Relaxed point defects in ScFeCo (Imma)

Each is one defect in a periodic cell, named by the atoms that it adds and removes. Nearby atoms may have rearranged, and its site needn't be the most stable one. Unless it was free, the lattice is the bulk crystal's, which may come from another functional.

One Sc vacancy (Co16Fe16Sc15, net moment 50.8 μB), relaxed in r2SCAN:
47
Lattice="4.9989 5.0204 -6.8067 -4.9989 5.0204 -6.8067 -4.9989 5.0204 6.8067" pbc="T T T"
Fe 0 10.014 -10.203
Sc -2.524 8.791 -9.37
Co -1.239 6.276 -8.505
Co 1.239 6.276 -8.505
Co -1.252 11.296 -8.522
Sc 0 8.782 -7.635
Fe -2.468 7.535 -6.806
Fe 2.468 7.535 -6.806
Fe -2.501 10.041 -6.807
Fe -2.501 12.551 -6.807
Sc -4.999 11.296 -6.033
Sc 0 6.276 -5.934
Co -1.245 3.762 -5.098
Co 1.245 3.762 -5.098
Co -6.265 8.808 -5.079
Co -3.733 8.808 -5.079
Co -1.245 8.79 -5.098
Co -6.265 13.784 -5.079
Co -3.733 13.784 -5.079
Sc -2.648 6.276 -4.331
Sc 2.648 6.276 -4.331
Sc -2.499 11.296 -4.244
Fe 0 2.506 -3.395
Fe 0 5.018 -3.381
Fe 0 7.534 -3.381
Fe -4.999 7.558 -3.396
Fe -4.999 10.046 -3.401
Fe -4.999 12.545 -3.401
Sc -2.475 3.77 -2.564
Sc -7.523 8.781 -2.564
Sc -2.475 8.781 -2.564
Co -3.747 6.276 -1.716
Co -1.253 6.276 -1.707
Co 1.253 6.276 -1.707
Co -8.718 11.296 -1.708
Co -1.28 11.296 -1.708
Sc -4.999 8.789 -0.829
Sc 0 3.508 -0.66
Sc 0 9.043 -0.66
Fe -2.498 5.02 0
Fe -2.498 7.531 0
Fe -7.467 10.036 0.001
Fe -2.531 10.036 0.001
Sc -4.999 6.276 0.819
Co -3.754 3.769 1.709
Sc -2.5 6.276 2.563
Fe -4.999 5.025 3.411

One Fe vacancy (Co16Fe15Sc16, net moment 47.1 μB), relaxed in r2SCAN:
47
Lattice="4.9989 5.0204 -6.8067 -4.9989 5.0204 -6.8067 -4.9989 5.0204 6.8067" pbc="T T T"
Sc -2.524 8.781 -9.39
Co -3.751 6.274 -8.501
Co -1.248 6.288 -8.514
Co 1.248 6.288 -8.514
Co -3.74 11.29 -8.507
Sc 0 8.818 -7.666
Fe -2.508 5.027 -6.792
Fe 2.508 5.027 -6.792
Fe -2.499 7.531 -6.807
Fe -2.491 10.035 -6.821
Sc 0 6.296 -5.988
Sc -4.999 11.283 -5.99
Sc -4.999 6.243 -5.948
Co -1.259 3.771 -5.107
Co 1.259 3.771 -5.107
Co -6.247 8.773 -5.099
Co -3.751 8.773 -5.099
Co -1.248 8.787 -5.113
Co -6.198 13.775 -5.119
Co -3.8 13.775 -5.119
Sc -2.474 6.28 -4.223
Sc 2.474 6.28 -4.223
Sc -2.498 11.295 -4.23
Fe 0 2.512 -3.403
Fe 0 5.02 -3.403
Fe 0 7.529 -3.404
Fe -4.999 7.553 -3.377
Fe -4.999 10.041 -3.403
Fe -4.999 12.529 -3.43
Sc -2.474 3.761 -2.583
Sc -7.499 8.787 -2.577
Sc -2.498 8.787 -2.577
Co -1.248 1.253 -1.694
Co -6.198 6.306 -1.688
Co -3.8 6.306 -1.688
Co -1.259 6.27 -1.7
Sc 0 3.745 -0.819
Sc -4.999 8.798 -0.817
Sc 0 8.784 -0.845
Fe -2.499 2.51 0
Fe -2.508 5.014 -0.015
Fe -7.498 7.531 0
Fe -2.499 7.531 0
Sc -4.999 6.278 0.845
Co -3.751 3.767 1.694
Sc -2.501 6.274 2.577
Fe -4.999 5.02 3.403

One Co vacancy (Co15Fe16Sc16, net moment 47.8 μB), relaxed in r2SCAN:
47
Lattice="4.9989 5.0204 -6.8067 -4.9989 5.0204 -6.8067 -4.9989 5.0204 6.8067" pbc="T T T"
Fe 0 7.536 -10.207
Fe -0.032 10.05 -10.196
Sc -2.501 8.787 -9.378
Co 1.25 6.276 -8.508
Sc -0.013 8.762 -7.623
Fe -2.5 5.019 -6.8
Fe -2.5 7.532 -6.8
Fe -2.503 10.042 -6.814
Fe -2.503 12.55 -6.814
Sc -4.991 6.276 -5.961
Sc 0.003 6.276 -5.967
Sc -5 11.296 -5.986
Co -3.75 3.771 -5.093
Co -1.25 3.765 -5.105
Co 3.749 3.765 -5.105
Co -3.75 8.78 -5.093
Co -1.25 8.786 -5.105
Sc -2.484 6.276 -4.224
Sc 2.501 6.276 -4.224
Sc -2.503 11.296 -4.243
Fe 0.003 5.022 -3.396
Fe -5.031 7.521 -3.389
Fe 0.003 7.529 -3.396
Fe -4.999 10.035 -3.4
Sc -2.486 3.742 -2.587
Sc -7.5 8.784 -2.571
Sc -2.486 8.809 -2.587
Co -1.248 1.255 -1.697
Co 1.25 1.255 -1.702
Co -6.215 6.276 -1.699
Co -1.283 6.276 -1.704
Co 1.25 6.276 -1.702
Co -6.25 11.296 -1.706
Sc 0.002 3.767 -0.832
Sc -5.012 8.809 -0.817
Sc 0.002 8.784 -0.832
Fe -2.5 2.516 -0.003
Fe -2.467 5.03 -0.014
Fe -2.467 7.521 -0.014
Fe -2.5 10.035 -0.003
Sc -5.015 6.276 0.821
Co -3.748 3.771 1.689
Co -1.25 3.765 1.702
Co -3.748 8.78 1.689
Sc -2.508 6.276 2.558
Fe -4.998 5.019 3.396
Fe -4.998 7.532 3.396
